Relaxed structures: I4/mmm MoSi2(001) on R-3m AgScO2(01-12)

10 cells of MoSi2(001) on 5 of AgScO2(01-12), with [120] along [20-2-1]; the film is strained by +1.0% and +0.1% in the plane and +0.1% along its normal. The learned potential PET-MAD placed the film on the substrate, for up to three pairs of terminations. DFT then relaxed up to 6 Å on each side of the interface, with the rest of the substrate held and the rest of the film rigid, and the same atoms of each slab alone.

The interface (35 Ag, 30 Mo, 70 O, 35 Sc and 60 Si atoms), relaxed in r2SCAN+rVV10:
230
Lattice="3.1994 6.4604 0 -12.7975 6.4604 0 0 0 43.2" pbc="T T F"
O -6.4 3.623 6.981
O -3.201 3.623 6.981
O -0.001 3.623 6.981
O -9.599 10.083 6.981
O -6.4 10.083 6.981
Ag -3.2 1.649 7.561
Ag -0.001 1.649 7.561
Sc -7.997 4.682 7.571
Sc -4.798 4.682 7.571
Sc -1.598 4.682 7.571
Sc 1.601 4.682 7.571
Ag -9.599 8.11 7.561
Ag -6.4 8.11 7.561
Ag -3.2 8.11 7.561
Sc -7.997 11.142 7.571
O -9.598 6.079 8.006
O -6.399 6.079 8.006
O -3.199 6.079 8.006
O 0 6.079 8.006
O -9.598 12.54 8.006
O -7.998 4.469 9.585
O -4.799 4.469 9.585
O -1.599 4.469 9.585
O 1.6 4.469 9.585
O -7.998 10.929 9.585
Sc -9.598 5.757 10.09
Sc -6.399 5.757 10.09
Sc -3.2 5.757 10.09
Sc 0 5.757 10.09
Sc -9.598 12.217 10.09
Ag -4.798 2.486 10.167
Ag -1.599 2.486 10.167
Ag -11.197 8.946 10.167
Ag -7.998 8.946 10.167
Ag -4.798 8.946 10.167
O -11.197 6.96 10.702
O -7.997 6.96 10.702
O -4.798 6.96 10.702
O -1.599 6.96 10.702
O 1.601 6.96 10.702
O -9.598 5.272 12.161
O -6.399 5.272 12.161
O -3.199 5.272 12.161
O 0 5.272 12.161
O -9.598 11.732 12.161
Ag -6.399 3.292 12.752
Ag -3.199 3.292 12.752
Ag 0 3.292 12.752
Sc -11.198 6.522 12.752
Sc -7.999 6.522 12.752
Sc -4.799 6.522 12.752
Sc -1.6 6.522 12.752
Sc 1.6 6.522 12.752
Ag -9.598 9.752 12.752
Ag -6.399 9.752 12.752
O 0 1.311 13.343
O -9.598 7.772 13.343
O -6.399 7.772 13.343
O -3.199 7.772 13.343
O 0 7.772 13.343
O -11.198 6.064 14.816
O -7.999 6.064 14.816
O -4.799 6.064 14.816
O -1.6 6.064 14.816
O 1.6 6.064 14.816
Sc 0 0.854 15.407
Ag -7.999 4.084 15.407
Ag -4.799 4.084 15.407
Ag -1.6 4.084 15.407
Ag 1.6 4.084 15.407
Sc -9.598 7.314 15.407
Sc -6.399 7.314 15.407
Sc -3.199 7.314 15.407
Sc 0 7.314 15.407
Ag -7.999 10.544 15.407
O -1.6 2.103 15.998
O -11.198 8.564 15.998
O -7.999 8.564 15.998
O -4.799 8.564 15.998
O -1.6 8.564 15.998
O 0 0.396 17.471
O -9.598 6.856 17.471
O -6.399 6.856 17.471
O -3.199 6.856 17.471
O 0 6.856 17.471
Sc -1.6 1.646 18.062
Ag -9.598 4.876 18.062
Ag -6.399 4.876 18.062
Ag -3.199 4.876 18.062
Ag 0 4.876 18.062
Sc -11.198 8.106 18.062
Sc -7.999 8.106 18.062
Sc -4.799 8.106 18.062
Sc -1.6 8.106 18.062
Ag -9.598 11.336 18.062
O -3.199 2.896 18.653
O 0 2.896 18.653
O -9.598 9.356 18.653
O -6.399 9.356 18.653
O -3.199 9.356 18.653
O -1.605 1.194 20.125
O -11.22 7.606 20.1
O -7.993 7.595 20.098
O -4.786 7.621 20.107
O -1.582 7.688 20.125
Ag -1.578 5.689 20.598
Sc -3.178 2.449 20.716
Sc 0.009 2.407 20.707
Ag -4.804 5.622 20.721
Ag 1.64 5.655 20.687
Sc -9.613 8.812 20.68
Sc -6.395 8.819 20.716
Sc -3.211 8.861 20.742
Ag -8.034 12.07 20.691
Ag -8.004 5.622 20.753
O -1.562 3.744 21.259
O 1.611 3.661 21.27
O -7.994 10.07 21.271
O -4.819 3.646 21.427
O -4.818 10.119 21.453
O -9.67 8.313 22.686
O -3.245 8.328 22.725
O -6.397 8.354 22.72
O -3.048 2.047 22.753
O -0.015 2.073 22.767
Sc -8.108 9.551 23.235
Sc -1.514 3.386 23.272
Sc -11.112 9.702 23.292
Sc -4.766 2.961 23.355
Sc -4.847 9.493 23.397
Ag -12.592 6.492 23.459
O -9.55 10.853 23.674
O -3.258 4.529 23.935
O 0.226 4.444 24.212
Ag -6.694 6.827 24.335
Ag -9.581 6.834 24.357
Ag 0.727 7.051 24.352
O -6.723 10.433 24.447
O -6.323 3.709 24.521
Ag -3.487 6.981 24.629
Si -3.029 4.433 25.586
Si 0.459 4.674 25.876
Si -1.625 2.597 26.036
Si -1.192 7.267 26.028
Si -7.202 10.547 26.046
Si -8.073 5.885 26.121
Si -12.495 6.671 26.054
Si -10.038 8.604 26.143
Si -6.11 3.478 26.155
Si -5.386 7.931 26.182
Mo 1.168 6.873 27.185
Mo 0.567 2.443 27.321
Mo -3.926 3.049 27.345
Mo -10.286 6.307 27.298
Mo -7.731 8.273 27.265
Mo -9.655 10.837 27.313
Mo -1.414 5.013 27.402
Mo -5.843 5.694 27.373
Mo -3.26 7.66 27.409
Mo -5.163 10.178 27.413
Si -1.685 2.741 28.588
Si 0.872 4.689 28.568
Si -3.632 5.348 28.566
Si -8.034 5.992 28.614
Si -12.564 6.623 28.57
Si -1.027 7.247 28.602
Si -5.505 7.927 28.649
Si -9.965 8.597 28.601
Si -7.454 10.515 28.611
Si -6.122 3.386 28.669
Si 0.563 2.434 29.915
Si -3.898 3.087 29.935
Si -1.364 5.005 29.94
Si -5.821 5.659 29.934
Si -10.31 6.306 29.918
Si 1.199 6.941 29.917
Si -3.258 7.593 29.945
Si -7.745 8.256 29.921
Si -5.189 10.197 29.944
Si -9.679 10.84 29.904
Mo -1.671 2.755 31.222
Mo -6.15 3.401 31.222
Mo 0.889 4.693 31.222
Mo -3.59 5.339 31.222
Mo -8.069 5.985 31.222
Mo -12.548 6.631 31.222
Mo -1.031 7.277 31.222
Mo -5.51 7.923 31.222
Mo -9.989 8.569 31.222
Mo -7.429 10.507 31.222
Si 0.569 2.431 32.49
Si -3.911 3.078 32.49
Si -1.351 5.016 32.49
Si -5.83 5.662 32.49
Si -10.309 6.308 32.49
Si 1.208 6.954 32.49
Si -3.271 7.6 32.49
Si -7.75 8.246 32.49
Si -5.19 10.184 32.49
Si -9.669 10.83 32.49
Si -1.67 2.753 33.792
Si -6.149 3.4 33.792
Si 0.89 4.691 33.792
Si -3.59 5.338 33.792
Si -8.069 5.984 33.792
Si -12.548 6.63 33.792
Si -1.03 7.276 33.792
Si -5.509 7.922 33.792
Si -9.988 8.568 33.792
Si -7.429 10.506 33.792
Mo 0.568 2.431 35.049
Mo -3.911 3.077 35.049
Mo -1.352 5.015 35.049
Mo -5.831 5.661 35.049
Mo -10.31 6.307 35.049
Mo 1.208 6.953 35.049
Mo -3.271 7.599 35.049
Mo -7.75 8.245 35.049
Mo -5.191 10.183 35.049
Mo -9.67 10.829 35.049
Si -1.67 2.753 36.281
Si -6.149 3.399 36.281
Si 0.89 4.691 36.281
Si -3.59 5.337 36.281
Si -8.069 5.983 36.281
Si -12.548 6.629 36.281
Si -1.03 7.275 36.281
Si -5.509 7.921 36.281
Si -9.988 8.567 36.281
Si -7.429 10.505 36.281

The strained slab of I4/mmm MoSi2(001) alone (30 Mo and 60 Si atoms), relaxed in r2SCAN+rVV10:
90
Lattice="3.1994 6.4604 0 -12.7975 6.4604 0 0 0 24" pbc="T T F"
Si -1.653 2.698 6.941
Si -6.132 3.344 6.941
Si 0.907 4.636 6.941
Si -3.572 5.282 6.941
Si -8.052 5.928 6.941
Si -12.531 6.574 6.941
Si -1.013 7.22 6.941
Si -5.492 7.866 6.941
Si -9.971 8.512 6.941
Si -7.412 10.45 6.941
Mo 0.587 2.375 8.121
Mo -3.892 3.021 8.121
Mo -1.333 4.959 8.121
Mo -5.812 5.605 8.121
Mo -10.291 6.251 8.121
Mo 1.227 6.897 8.121
Mo -3.252 7.543 8.121
Mo -7.732 8.189 8.121
Mo -5.172 10.127 8.121
Mo -9.651 10.773 8.121
Si -1.653 2.698 9.415
Si -6.132 3.344 9.415
Si 0.907 4.636 9.415
Si -3.573 5.282 9.415
Si -8.052 5.928 9.415
Si -12.531 6.574 9.415
Si -1.013 7.22 9.415
Si -5.492 7.866 9.415
Si -9.971 8.512 9.415
Si -7.412 10.45 9.415
Si 0.586 2.375 10.711
Si -3.893 3.021 10.711
Si -1.334 4.959 10.711
Si -5.813 5.605 10.711
Si -10.292 6.251 10.711
Si 1.226 6.897 10.711
Si -3.253 7.543 10.711
Si -7.732 8.189 10.711
Si -5.173 10.127 10.711
Si -9.652 10.773 10.711
Mo -1.654 2.698 12.004
Mo -6.133 3.344 12.004
Mo 0.906 4.636 12.004
Mo -3.573 5.282 12.004
Mo -8.053 5.928 12.004
Mo -12.532 6.574 12.004
Mo -1.014 7.22 12.004
Mo -5.493 7.866 12.004
Mo -9.972 8.512 12.004
Mo -7.413 10.45 12.004
Si 0.585 2.374 13.272
Si -3.894 3.02 13.272
Si -1.334 4.958 13.272
Si -5.813 5.605 13.272
Si -10.293 6.251 13.272
Si 1.225 6.897 13.272
Si -3.254 7.543 13.272
Si -7.733 8.189 13.272
Si -5.173 10.127 13.272
Si -9.653 10.773 13.272
Si -1.653 2.696 14.573
Si -6.132 3.342 14.573
Si 0.906 4.634 14.573
Si -3.573 5.28 14.573
Si -8.052 5.927 14.573
Si -12.531 6.573 14.573
Si -1.013 7.219 14.573
Si -5.492 7.865 14.573
Si -9.972 8.511 14.573
Si -7.412 10.449 14.573
Mo 0.585 2.374 15.83
Mo -3.894 3.02 15.83
Mo -1.335 4.958 15.83
Mo -5.814 5.604 15.83
Mo -10.293 6.25 15.83
Mo 1.225 6.896 15.83
Mo -3.255 7.542 15.83
Mo -7.734 8.188 15.83
Mo -5.174 10.126 15.83
Mo -9.653 10.772 15.83
Si -1.653 2.696 17.062
Si -6.132 3.342 17.062
Si 0.906 4.634 17.062
Si -3.573 5.28 17.062
Si -8.052 5.926 17.062
Si -12.531 6.572 17.062
Si -1.013 7.218 17.062
Si -5.492 7.864 17.062
Si -9.972 8.51 17.062
Si -7.412 10.448 17.062
